Relaxed surfaces of Pr4OsAg (F-43m)

Miller indices refer to the conventional cell with roughly a = 14.1 Å. A slab's termination, or an adsorbate's site, needn't be the most stable one. Unless it was free, the lattice is the bulk crystal's, which may come from another functional.

A (511) slab (16 Ag, 16 Os and 64 Pr atoms), relaxed in r2SCAN+rVV10 with the first 43 atoms held:
96
Lattice="9.8569 0 0 -4.9285 25.6091 0 0 0 26.0947" pbc="T T F"
Pr 3.049 2.934 11.139
Pr 6.808 2.934 11.139
Ag 4.928 11.617 11.104
Pr 4.928 23.383 11.096
Pr 0 25.392 11.076
Ag -3.39 20.214 11.275
Ag 3.39 20.214 11.275
Pr -1.901 17.005 11.497
Pr 1.901 17.005 11.497
Pr 0 20.143 11.526
Pr 1.928 9.856 11.68
Pr 7.929 9.856 11.68
Pr 4.928 14.951 11.775
Os -2.718 25.184 11.814
Os 2.718 25.184 11.814
Pr 0 1.484 12.146
Os 0 12.038 12.089
Pr 3.049 6.551 12.162
Pr 6.808 6.551 12.162
Ag 4.928 18.142 12.949
Pr -1.901 22.832 13.145
Pr 1.901 22.832 13.145
Pr 0 14.444 13.567
Os 0 17.268 13.569
Pr 0 7.259 13.779
Pr 4.928 9.268 13.759
Pr 3.049 12.418 13.822
Pr 6.808 12.418 13.822
Ag 4.928 21.102 13.786
Ag 1.538 4.09 13.958
Ag 8.319 4.09 13.958
Pr 3.028 0.88 14.18
Pr 6.829 0.88 14.18
Pr 4.928 4.019 14.209
Pr -1.928 19.341 14.363
Pr 1.928 19.341 14.363
Os 2.211 9.059 14.496
Os 7.646 9.059 14.496
Pr 4.928 24.436 14.458
Pr 0 10.969 14.828
Pr -3.049 16.036 14.845
Pr 3.049 16.036 14.845
Os 0 21.523 14.772
Pr 1.904 3.798 7.836
Pr 7.953 3.798 7.836
Pr 4.928 21.051 7.855
Pr 4.928 14.429 8.051
Pr 0 15.522 8.307
Pr -1.841 18.607 8.273
Pr 1.841 18.607 8.273
Os 4.928 23.524 8.396
Ag 4.928 2.324 8.748
Pr 1.981 7.573 8.726
Pr 7.876 7.573 8.726
Pr 1.837 0.228 8.956
Pr 8.019 0.228 8.956
Pr 0 10.699 8.973
Ag 3.4 10.687 8.967
Ag 6.457 10.687 8.967
Pr 4.928 5.525 9.21
Os -2.813 15.972 9.185
Os 2.813 15.972 9.185
Os 0 2.558 9.381
Pr -2.026 22.473 9.381
Pr 2.026 22.473 9.381
Pr 4.928 17.833 9.684
Ag 4.928 8.55 10.347
Pr -2.003 13.366 10.396
Pr 2.003 13.366 10.396
Os 0 7.994 10.598
Pr 0 5.054 10.786
Ag 0 1.87 15.669
Pr 2.968 6.64 15.826
Pr 6.888 6.64 15.826
Ag 0 5.004 16.158
Pr 0 23.825 16.267
Os 4.928 1.02 16.419
Ag -1.574 13.509 16.355
Ag 1.574 13.509 16.355
Pr -3.023 21.617 16.52
Pr 3.023 21.617 16.52
Pr 0 16.786 16.587
Pr 3.027 10.399 16.835
Pr 6.83 10.399 16.835
Os 4.928 5.078 16.947
Pr 4.928 13.676 16.856
Os -2.3 18.603 16.914
Os 2.3 18.603 16.914
Pr 0 8.315 17.054
Pr 3.033 3.13 17.187
Pr 6.824 3.13 17.187
Pr 4.928 18.188 17.23
Pr -2.864 25.434 17.386
Pr 2.864 25.434 17.386
Pr 0 20.117 17.609
Ag 0 11.512 17.772

A (531) slab (20 Ag, 20 Os and 80 Pr atoms), relaxed in r2SCAN+rVV10 with the first 46 atoms held:
120
Lattice="17.0727 0 0 -2.8455 16.8339 0 0 0 27.3193" pbc="T T F"
Pr 9.634 9.626 11.562
Pr 15.975 3.813 11.932
Pr 7.917 12.881 11.914
Pr 7.451 16.373 11.876
Ag 1.957 16.745 11.907
Os -1.569 9.687 12.099
Pr 1.097 10.616 12.101
Pr 14.227 7.048 12.323
Os 6.967 10.132 12.341
Pr 0.675 6.986 12.435
Pr 7.439 4.803 12.471
Ag 11.382 12.567 12.493
Os 0 1.295 12.583
Ag 7.467 1.262 12.643
Pr 13.552 1.19 12.775
Pr 4.578 14.575 12.836
Pr 14.878 12.285 13.009
Pr 3.931 8.637 13.334
Pr 13.114 15.517 13.349
Ag 4.803 2.613 13.378
Pr 10.731 6.473 13.379
Os 3.138 12.074 13.398
Pr 10.297 2.841 13.674
Pr 12.467 9.664 13.893
Pr 1.097 13.955 13.918
Pr 1.76 3.868 14.233
Pr 2.226 0.376 14.27
Ag 13.339 4.24 14.264
Pr 7.439 8.142 14.288
Os 6.967 14.016 14.455
Pr 9.634 14.945 14.457
Pr 5.691 11.376 14.679
Os -1.569 14.461 14.697
Ag 5.691 0.061 14.849
Pr -1.097 9.132 14.827
Pr 9.211 11.315 14.792
Os 8.536 5.623 14.939
Ag 16.003 5.591 14.999
Pr 5.016 5.519 15.131
Pr 15.96 2.069 15.192
Pr 6.342 16.614 15.366
Pr 7.423 3.012 15.705
Ag 13.339 6.942 15.734
Pr 2.195 10.801 15.735
Pr 12.467 12.966 15.69
Os 11.674 16.402 15.754
Pr 12.375 12.01 7.622
Pr 2.134 1.957 7.704
Pr 5.181 5.645 7.783
Ag 11.579 4.148 8.17
Os 14.185 10.244 8.157
Pr 14.944 3.733 8.353
Ag 4.536 9.133 8.476
Pr 13.097 7.27 8.6
Pr 8.227 14.536 8.761
Pr 1.162 5.418 9.044
Pr 7.293 11.081 9.023
Os 3.456 3.781 9.078
Ag 1.959 10.619 9.129
Pr 12.336 1.15 9.338
Pr -1.244 12.093 9.336
Pr 4.929 16.112 9.341
Pr 9.415 6.356 9.517
Pr -0.724 8.599 9.523
Os 6.785 4.879 9.859
Ag 10.379 12.447 9.885
Pr 5.626 2.221 9.99
Pr 9.08 2.763 9.959
Os 15.459 5.831 9.965
Pr 16.036 0.422 10.056
Os 5.865 13.763 10.083
Ag 2.754 8.11 10.343
Pr 2.36 13.701 10.403
Ag 13.09 13.75 10.448
Pr 6.338 7.871 10.635
Pr 12.978 10.251 10.609
Pr 12.411 4.461 10.963
Os 11.638 7.546 11.041
Pr 4.6 11.203 11.009
Ag 10.464 15.222 11.077
Pr 2.211 2.224 11.172
Pr -1.06 15.419 11.226
Pr 4.035 5.337 11.441
Pr 1.737 7.192 16.053
Pr 12.401 1.395 16.348
Pr 3.906 14.08 16.281
Pr 10.908 4.73 16.423
Ag 4.9 8.52 16.448
Pr 3.726 2.512 16.58
Pr 10.189 8.121 16.579
Pr -1.149 12.235 16.642
Pr 0.583 15.609 16.999
Os 1.052 1.465 17.106
Ag 14.16 4.336 17.11
Ag 7.415 9.967 17.087
Pr 14.249 15.59 17.067
Pr 7.383 13.432 17.174
Pr 13.403 9.661 17.344
Os 9.825 2.103 17.42
Pr 7.417 6.31 17.621
Os 0.546 9.865 17.606
Ag 4.74 11.281 17.69
Pr 0.343 4.253 17.787
Os 5.806 3.727 17.899
Pr 10.652 15.051 18.024
Pr 6.327 0.624 18.086
Pr 10.264 11.207 18.347
Pr 15.391 1.339 18.429
Ag 13.124 12.714 18.572
Os 1.421 6.677 18.726
Pr -1.03 7.805 18.781
Os 10.054 5.556 18.879
Pr 1.48 12.264 18.868
Pr 3.833 5.276 19.031
Pr 2.939 8.964 18.987
Pr 7.183 16.775 18.953
Pr 11.742 3.316 19.398
Pr 12.069 7.087 19.379
Pr 2.318 1.307 19.481
Pr 8.098 3.367 19.497

A (310) slab (20 Ag, 20 Os and 80 Pr atoms), relaxed in r2SCAN+rVV10 with the first 44 atoms held:
120
Lattice="13.9398 0 0 0 22.0408 0 0 0 26.3538" pbc="T T F"
Os 1.563 15.202 11.199
Pr 6.97 10.702 11.347
Pr 12.577 14.949 11.326
Pr 10.455 21.695 11.338
Ag 11.542 18.32 11.36
Ag 2.397 3.58 11.5
Pr 8.333 7.474 11.708
Pr 3.485 9.666 11.842
Pr 0 20.677 11.87
Os 5.407 7.601 11.962
Pr 7.767 2.204 12.188
Pr 13.143 2.204 12.188
Pr 4.311 13.224 12.188
Pr 9.628 13.224 12.188
Os 5.407 18.848 12.415
Pr 0 5.772 12.506
Pr 3.485 16.783 12.534
Pr 8.333 18.975 12.668
Ag 2.397 0.828 12.876
Pr 10.455 4.754 13.038
Ag 11.542 8.128 13.017
Pr 6.97 15.746 13.029
Pr 12.577 11.5 13.05
Os 1.563 11.247 13.177
Os 8.533 21.814 13.404
Pr 3.485 6.266 13.542
Pr 5.607 21.561 13.53
Ag 4.573 2.892 13.564
Pr 0 17.315 13.552
Ag 9.367 10.192 13.704
Pr 1.363 14.087 13.912
Pr 10.455 16.279 14.046
Pr 6.97 5.249 14.074
Os 12.376 14.213 14.166
Pr 0.797 8.816 14.392
Pr 6.173 8.816 14.392
Pr 2.658 19.837 14.392
Pr 11.281 19.837 14.392
Os 12.376 3.419 14.619
Pr 10.455 1.354 14.738
Pr 6.97 12.384 14.71
Pr 1.363 3.546 14.872
Ag 9.367 7.441 15.08
Ag 4.573 14.741 15.221
Pr 13.826 0.646 7.263
Pr 2.803 19.603 7.446
Pr 8.109 10.752 7.711
Pr 3.521 3.512 7.926
Pr 12.831 10.586 7.886
Pr 8.143 6.027 8.068
Os 5.25 5.355 8.306
Pr 13.885 14.448 8.275
Pr 10.373 13.618 8.625
Pr 12.036 20.054 8.648
Pr 6.96 2.858 8.713
Ag 2.366 9.693 8.886
Ag 11.503 16.757 9.003
Pr 5.623 8.273 9.124
Os 8.603 8.625 9.145
Os 0.907 20.489 9.089
Pr 0.009 3.892 9.245
Pr 3.45 15.184 9.188
Ag 4.668 11.669 9.412
Pr 10.555 2.819 9.478
Pr 6.947 13.989 9.738
Ag 9.266 18.818 9.733
Os 12.892 0.802 9.791
Pr 2.723 6.52 9.816
Pr 11.16 6.663 9.816
Pr 2.026 0.991 9.869
Os 12.475 12.388 9.926
Pr 0.716 17.669 9.873
Pr 6.125 17.698 9.926
Pr 6.911 21.208 10.259
Pr 1.401 12.288 10.449
Pr 10.459 10.249 10.45
Os 8.684 4.625 10.626
Ag 9.25 16.105 10.752
Pr 13.872 8.994 10.931
Pr 3.441 20.084 10.882
Ag 4.85 1.557 10.951
Pr 5.622 4.86 10.992
Pr 5.553 17.959 15.212
Pr 3.514 11.308 15.315
Pr 0.172 0.399 15.357
Pr 12.566 6.173 15.538
Pr 6.939 2.015 15.711
Ag 11.755 9.491 15.655
Os 8.484 17.914 15.714
Ag 2.255 16.867 15.808
Os 1.65 6.458 15.896
Pr 10.447 12.996 15.853
Pr 8.218 20.787 16.101
Pr 0.055 11.817 16.212
Os 5.229 20.445 16.516
Pr 4.174 4.478 16.571
Pr 13.287 15.437 16.594
Pr 3.651 0.729 16.695
Pr 9.697 4.553 16.705
Os 5.977 10.172 16.736
Pr 7.678 15.317 16.779
Pr 13.814 19.102 16.812
Pr 8.874 9.987 16.88
Ag 2.461 14.075 16.892
Pr 3.534 8.201 17.032
Ag 11.453 21.322 17.081
Os 1.549 2.352 17.3
Os 7.863 12.545 17.285
Pr 10.522 17.963 17.426
Pr 12.611 2.687 17.547
Pr 6.768 7.307 17.523
Ag 9.518 1.371 17.639
Ag 4.533 16.141 17.62
Pr 13.882 8.132 17.87
Pr 3.24 19.223 17.863
Os 12.205 5.613 18.197
Pr 5.341 12.568 18.165
Pr 6.763 18.648 18.251
Pr 1.246 4.916 18.376
Pr 10.527 7.426 18.721

A (310) slab (20 Ag, 20 Os and 80 Pr atoms), relaxed in r2SCAN+rVV10 with the first 48 atoms held:
120
Lattice="13.9398 0 0 0 22.0408 0 0 0 26.5804" pbc="T T F"
Os 1.563 15.202 11.199
Pr 6.97 10.702 11.347
Pr 12.577 14.949 11.326
Pr 10.455 21.695 11.338
Ag 11.542 18.32 11.36
Ag 2.397 3.58 11.5
Pr 8.333 7.474 11.708
Pr 3.485 9.666 11.842
Pr 0 20.677 11.87
Os 5.407 7.601 11.962
Pr 7.767 2.204 12.188
Pr 13.143 2.204 12.188
Pr 4.311 13.224 12.188
Pr 9.628 13.224 12.188
Os 5.407 18.848 12.415
Pr 0 5.772 12.506
Pr 3.485 16.783 12.534
Pr 8.333 18.975 12.668
Ag 2.397 0.828 12.876
Pr 10.455 4.754 13.038
Ag 11.542 8.128 13.017
Pr 6.97 15.746 13.029
Pr 12.577 11.5 13.05
Os 1.563 11.247 13.177
Os 8.533 21.814 13.404
Pr 3.485 6.266 13.542
Pr 5.607 21.561 13.53
Ag 4.573 2.892 13.564
Pr 0 17.315 13.552
Ag 9.367 10.192 13.704
Pr 1.363 14.087 13.912
Pr 10.455 16.279 14.046
Pr 6.97 5.249 14.074
Os 12.376 14.213 14.166
Pr 0.797 8.816 14.392
Pr 6.173 8.816 14.392
Pr 2.658 19.837 14.392
Pr 11.281 19.837 14.392
Os 12.376 3.419 14.619
Pr 10.455 1.354 14.738
Pr 6.97 12.384 14.71
Pr 1.363 3.546 14.872
Ag 9.367 7.441 15.08
Pr 0 0.318 15.233
Pr 3.485 11.366 15.242
Ag 4.573 14.741 15.221
Pr 5.607 18.113 15.254
Os 8.533 17.859 15.381
Pr 8.141 10.713 7.698
Pr 3.528 3.543 7.88
Pr 12.835 10.565 7.903
Pr 8.141 5.991 8.122
Os 5.193 5.369 8.338
Pr 13.865 14.408 8.29
Pr 12.29 20.507 8.44
Pr 10.361 13.643 8.64
Pr 6.894 2.837 8.741
Ag 2.342 9.669 8.897
Pr 13.709 3.693 9.038
Ag 11.525 16.844 8.99
Pr 5.598 8.286 9.131
Os 8.615 8.599 9.145
Pr 3.5 15.123 9.249
Os 0.888 20.49 9.305
Ag 4.64 11.664 9.425
Pr 10.478 2.843 9.586
Pr 1.871 1.016 9.734
Pr 6.938 13.933 9.709
Ag 9.425 18.936 9.699
Pr 2.641 6.473 9.808
Pr 11.192 6.669 9.811
Pr 0.647 17.716 9.842
Os 12.924 0.857 9.852
Os 12.472 12.395 9.925
Pr 6.307 17.592 10.015
Pr 7.01 21.221 10.372
Pr 10.462 10.251 10.458
Pr 1.395 12.284 10.476
Os 8.6 4.612 10.701
Ag 9.257 16.118 10.746
Pr 3.469 20.026 10.693
Ag 4.771 1.513 10.93
Pr 13.87 9.003 10.94
Pr 5.559 4.843 11.018
Pr 12.532 6.243 15.538
Pr 10.462 12.833 15.586
Os 1.578 6.391 15.652
Pr 6.885 1.886 15.799
Ag 11.522 9.569 15.771
Ag 2.293 16.787 15.838
Pr 8.259 20.751 16.073
Pr 13.901 11.829 16.32
Pr 3.397 0.654 16.573
Os 5.292 20.6 16.577
Pr 4.057 4.346 16.701
Pr 9.689 4.533 16.718
Pr 13.123 15.274 16.682
Pr 7.811 15.442 16.809
Pr 13.899 18.99 16.776
Pr 3.399 7.952 16.896
Os 5.353 10.044 17.016
Pr 8.312 10.039 17.011
Ag 2.537 13.892 17.027
Ag 11.498 21.275 17.088
Os 1.637 2.585 17.376
Pr 10.436 18.053 17.376
Pr 12.695 2.725 17.504
Os 8.57 12.77 17.502
Ag 9.589 1.326 17.643
Pr 6.62 7.127 17.631
Ag 4.656 16.186 17.582
Pr 13.715 8.51 17.882
Pr 3.326 19.213 17.895
Pr 5.826 12.627 18.117
Os 12.046 5.702 18.16
Pr 1.029 5.25 18.339
Pr 6.796 18.833 18.331
Pr 10.389 7.613 18.583
Pr 2.925 10.82 18.661
Pr 10.872 11.87 18.807

A (100) slab (16 Ag, 16 Os and 64 Pr atoms), relaxed in r2SCAN+rVV10 with the first 38 atoms held:
96
Lattice="9.8569 0 0 0 19.7139 0 0 0 29.4998" pbc="T T F"
Pr 3.049 3.049 12.353
Pr 6.808 3.049 12.353
Pr 3.049 6.808 12.353
Pr 6.808 6.808 12.353
Pr 3.049 12.906 12.353
Pr 6.808 12.906 12.353
Pr 3.049 16.665 12.353
Pr 6.808 16.665 12.353
Pr 0 4.928 13.149
Pr 0 14.785 13.149
Pr 1.928 0 13.716
Pr 7.929 0 13.716
Pr 1.928 9.857 13.716
Pr 7.929 9.857 13.716
Os 0 2.211 13.916
Os 0 7.646 13.916
Os 0 12.068 13.916
Os 0 17.503 13.916
Ag 4.928 1.538 14.75
Ag 4.928 8.319 14.75
Ag 4.928 11.395 14.75
Ag 4.928 18.176 14.75
Pr 4.928 4.928 15.011
Pr 4.928 14.785 15.011
Pr 1.901 3.028 15.837
Pr 7.956 3.028 15.837
Pr 1.901 6.829 15.837
Pr 7.956 6.829 15.837
Pr 1.901 12.885 15.837
Pr 7.956 12.885 15.837
Pr 1.901 16.686 15.837
Pr 7.956 16.686 15.837
Pr 0 0 16.664
Pr 0 9.857 16.664
Ag 3.39 0 16.925
Ag 6.467 0 16.925
Ag 3.39 9.857 16.925
Ag 6.467 9.857 16.925
Pr 0 9.974 8.271
Ag 0 13.33 8.302
Ag 0 16.24 8.302
Pr 0 19.597 8.271
Pr 3.067 1.948 8.829
Pr 6.79 1.948 8.829
Pr 3.067 7.909 8.829
Pr 6.79 7.909 8.829
Pr 3.011 11.849 8.807
Pr 6.846 11.849 8.807
Pr 3.011 17.722 8.807
Pr 6.846 17.722 8.807
Pr 4.928 4.928 9.824
Pr 4.928 14.785 9.822
Ag 1.728 14.785 10.108
Ag 8.129 14.785 10.108
Ag 1.673 4.928 10.175
Ag 8.184 4.928 10.175
Os 2.086 0.008 10.49
Os 7.77 0.008 10.49
Os 2.086 9.849 10.49
Os 7.77 9.849 10.49
Pr 0 2.055 10.957
Pr 0 7.802 10.957
Pr 0 11.87 11.011
Pr 0 17.701 11.011
Pr 4.928 9.871 11.392
Pr 4.928 19.7 11.392
Pr 4.928 2.976 17.765
Os 2.661 4.928 17.809
Os 7.196 4.928 17.809
Pr 4.928 6.881 17.765
Pr 4.928 12.829 17.771
Os 2.669 14.785 17.778
Os 7.188 14.785 17.778
Pr 4.928 16.742 17.771
Pr 0 14.785 18.538
Pr 0 4.928 18.586
Pr 2.147 1.94 19.386
Pr 7.71 1.94 19.386
Pr 2.147 7.916 19.386
Pr 7.71 7.916 19.386
Pr 2.122 11.77 19.405
Pr 7.735 11.77 19.405
Pr 2.122 17.8 19.405
Pr 7.735 17.8 19.405
Os 4.928 2.597 20.464
Os 4.928 7.26 20.464
Os 4.928 12.431 20.466
Os 4.928 17.14 20.466
Pr 3.235 4.928 20.815
Pr 6.622 4.928 20.815
Pr 3.206 14.785 20.78
Pr 6.651 14.785 20.78
Pr 4.928 0.002 21.156
Pr 4.928 9.855 21.156
Ag 0 13.374 21.261
Ag 0 16.197 21.261

A (531) slab (20 Ag, 20 Os and 80 Pr atoms), relaxed in r2SCAN+rVV10 with the first 47 atoms held:
120
Lattice="17.0727 0 0 -2.8455 16.8339 0 0 0 27.454" pbc="T T F"
Pr 12.467 9.664 11.559
Pr 1.097 13.955 11.584
Pr 2.226 0.376 11.936
Pr 1.76 3.868 11.898
Ag 13.339 4.24 11.929
Pr 7.439 8.142 11.954
Os 6.967 14.016 12.121
Pr 9.634 14.945 12.123
Pr 5.691 11.376 12.345
Os -1.569 14.461 12.363
Ag 5.691 0.061 12.515
Pr -1.097 9.132 12.493
Pr 9.211 11.315 12.457
Os 8.536 5.623 12.605
Ag 16.003 5.591 12.665
Pr 5.016 5.519 12.797
Pr 15.96 2.069 12.858
Pr 6.342 16.614 13.031
Pr 7.423 3.012 13.371
Ag 13.339 6.942 13.4
Pr 2.195 10.801 13.401
Pr 12.467 12.966 13.356
Os 11.674 16.402 13.42
Pr 1.76 7.17 13.696
Pr 12.479 1.449 13.94
Pr 3.931 13.993 13.915
Pr 10.762 4.705 14.292
Pr 10.297 8.197 14.255
Ag 4.803 8.569 14.286
Pr -1.097 12.471 14.31
Os 1.276 1.51 14.477
Pr 3.943 2.439 14.479
Os 9.813 1.955 14.719
Pr 14.227 15.705 14.701
Pr 7.439 13.461 14.849
Pr 0.675 15.644 14.814
Ag 14.227 4.39 14.871
Ag 7.467 9.92 15.021
Os 0 9.952 14.961
Pr 7.423 6.398 15.214
Pr 13.552 9.848 15.153
Pr 0.651 4.109 15.388
Pr 6.776 0.461 15.712
Pr -1.113 7.341 15.727
Os 5.983 3.897 15.776
Ag 4.803 11.27 15.756
Pr 10.731 15.13 15.757
Pr 15.721 0.292 7.787
Pr 13.604 9.582 7.984
Pr 11.817 4.892 8.324
Ag 3.178 8.33 8.277
Pr 2.266 13.932 8.354
Pr 6.362 7.933 8.487
Ag 12.93 13.791 8.485
Pr 4.765 11.254 8.634
Pr 2.344 2.011 8.664
Os 11.86 7.611 9.019
Pr 9.752 9.543 9.098
Pr -1.245 15.31 9.122
Ag 10.483 15.265 9.121
Pr 3.928 5.3 9.389
Pr 16.1 3.707 9.542
Pr 1.054 10.622 9.533
Pr 7.463 16.594 9.499
Pr 8.006 12.918 9.593
Os -1.49 9.304 9.858
Ag 1.848 16.726 9.867
Os 0.077 1.158 10.005
Pr 0.684 7.085 9.972
Os 7.068 10.153 10.001
Pr 7.594 4.739 10.083
Pr 14.25 6.783 10.25
Ag 11.325 12.39 10.309
Pr 13.456 1.46 10.441
Ag 7.451 1.273 10.593
Pr 14.867 12.167 10.586
Pr 4.653 14.723 10.552
Os 3.131 12.242 10.69
Ag 4.786 2.649 11.071
Pr 3.919 8.639 11.124
Pr 13.083 15.53 11.07
Pr 10.707 6.504 11.185
Pr 10.304 2.908 11.358
Pr 10.383 11.519 15.944
Pr 15.164 1.535 16.243
Pr 3.777 5.649 16.332
Pr 2.287 8.926 16.505
Ag 13.351 12.836 16.533
Pr 7.385 16.798 16.615
Pr 2.004 12.471 16.697
Os 9.796 5.871 16.826
Pr 8.528 3.26 17.011
Pr 12.332 6.874 17.017
Pr 11.885 3.24 17.146
Ag -1.108 14.25 17.07
Ag 5.619 8.559 17.215
Pr 1.355 0.733 17.414
Os 8.468 14.298 17.457
Os 1.047 6.109 17.559
Pr -0.944 10.924 17.594
Os 14.438 8.549 17.732
Pr 5.301 14.287 17.762
Ag 13.008 15.377 17.797
Pr 7.392 11.428 17.861
Pr 15.372 4.774 17.951
Pr 4.906 2.389 18.102
Pr 9.021 8.118 18.235
Pr 6.54 5.677 18.346
Os 10.047 10.579 18.436
Ag 7.494 0.456 18.624
Pr 1.445 15.735 18.685
Pr 9.966 16.682 18.795
Os 1.707 10.053 18.913
Pr 12.661 10.145 19.036
Pr 10.414 13.235 19.143
Pr 1.736 3.909 19.21
Pr 4.051 10.955 19.289
Os 2.982 1.148 19.435
Pr 3.109 7.462 19.41
Pr -0.383 7.88 19.372

A (221) slab (20 Ag, 20 Os and 80 Pr atoms), relaxed in r2SCAN+rVV10 with the first 42 atoms held:
120
Lattice="9.8569 0 0 0 29.5708 0 0 0 27.1559" pbc="T T F"
Os 0 0.737 11.493
Pr 4.928 7.323 11.51
Pr 0 12.5 11.724
Ag 4.928 1.748 11.85
Pr 0 20.605 12.041
Pr 3.049 14.159 12.327
Pr 6.808 14.159 12.327
Os 2.718 19.883 12.297
Os 7.139 19.883 12.297
Pr 3.028 10.491 12.406
Pr 6.829 10.491 12.406
Ag 0 24.13 12.427
Ag 3.39 4.311 12.575
Ag 6.467 4.311 12.575
Pr 0 4.065 12.662
Pr 0 27.643 12.736
Pr 4.928 17.292 13.213
Os 4.928 23.568 13.339
Pr 1.88 7.198 13.548
Pr 7.977 7.198 13.548
Pr 3.028 25.652 13.469
Pr 6.829 25.652 13.469
Pr 1.928 1.285 13.645
Pr 7.929 1.285 13.645
Os 4.928 8.951 13.817
Pr 0 15.537 13.833
Pr 4.928 20.714 14.047
Ag 0 9.962 14.173
Pr 4.928 28.819 14.365
Pr 1.88 22.373 14.65
Pr 7.977 22.373 14.65
Os 2.211 28.097 14.62
Os 7.646 28.097 14.62
Ag 4.928 2.773 14.75
Pr 1.901 18.705 14.729
Pr 7.956 18.705 14.729
Ag 1.538 12.525 14.898
Ag 8.319 12.525 14.898
Pr 4.928 12.279 14.985
Pr 4.928 6.286 15.059
Pr 0 25.506 15.536
Os 0 2.211 15.662
Ag 0 8.006 8.197
Pr 0 11.352 8.197
Pr 0 17.339 8.204
Ag 3.428 17.485 8.445
Ag 6.429 17.485 8.445
Pr 3.055 9.106 8.773
Pr 6.802 9.106 8.773
Pr 2.153 20.623 8.824
Pr 7.704 20.623 8.824
Pr 2.022 14.411 8.93
Pr 7.835 14.411 8.93
Os 4.928 6.795 8.979
Pr 4.928 0.416 9.108
Os 4.928 22.158 9.29
Pr 0 28.478 9.26
Pr 4.928 4.117 9.574
Pr 4.928 12.301 9.697
Pr 1.958 5.948 9.898
Pr 7.899 5.948 9.898
Ag 0 22.981 9.86
Os 2.187 11.629 9.997
Os 7.67 11.629 9.997
Pr 4.928 25.227 10.005
Pr 1.884 2.199 10.077
Pr 7.973 2.199 10.077
Ag 4.928 15.744 10.268
Pr 4.928 19.555 10.458
Ag 1.487 25.656 10.513
Ag 8.37 25.656 10.513
Os 0 15.462 10.64
Pr 0 9.031 10.97
Pr 1.921 17.451 11.147
Pr 7.936 17.451 11.147
Pr 3.049 22.666 11.321
Pr 6.808 22.666 11.321
Pr 2.99 28.417 11.322
Pr 6.867 28.417 11.322
Pr 1.88 4.39 15.79
Pr 7.977 4.39 15.79
Pr 2.981 9.592 15.904
Pr 6.876 9.592 15.904
Pr 3.116 15.515 15.92
Pr 6.741 15.515 15.92
Pr 4.928 23.698 16.054
Pr 0 28.89 16.324
Ag 4.928 18.281 16.405
Os 0 17.631 16.483
Pr 0 7.441 16.675
Pr 3.024 1.128 16.778
Pr 6.833 1.128 16.778
Ag 0 10.968 17.015
Ag 3.391 20.768 16.973
Ag 6.466 20.768 16.973
Pr 0 20.657 17.108
Os 2.798 6.852 17.196
Os 7.059 6.852 17.196
Pr 3.076 26.911 17.217
Pr 6.781 26.911 17.217
Pr 0 14.672 17.364
Os 4.928 10.691 17.75
Pr 4.928 4.474 17.834
Os 4.928 24.939 18.314
Pr 0 2.433 18.368
Pr 2.936 12.49 18.378
Pr 6.921 12.49 18.378
Pr 2.092 17.985 18.414
Pr 7.765 17.985 18.414
Ag 0 25.976 18.438
Os 2.533 15.197 18.529
Os 7.324 15.197 18.529
Pr 2.467 23.543 18.544
Pr 7.39 23.543 18.544
Pr 4.928 7.898 18.84
Pr 1.855 9.167 19.066
Pr 8.002 9.167 19.066
Pr 1.875 5.553 19.378
Pr 7.982 5.553 19.378
Pr 4.928 15.687 19.563
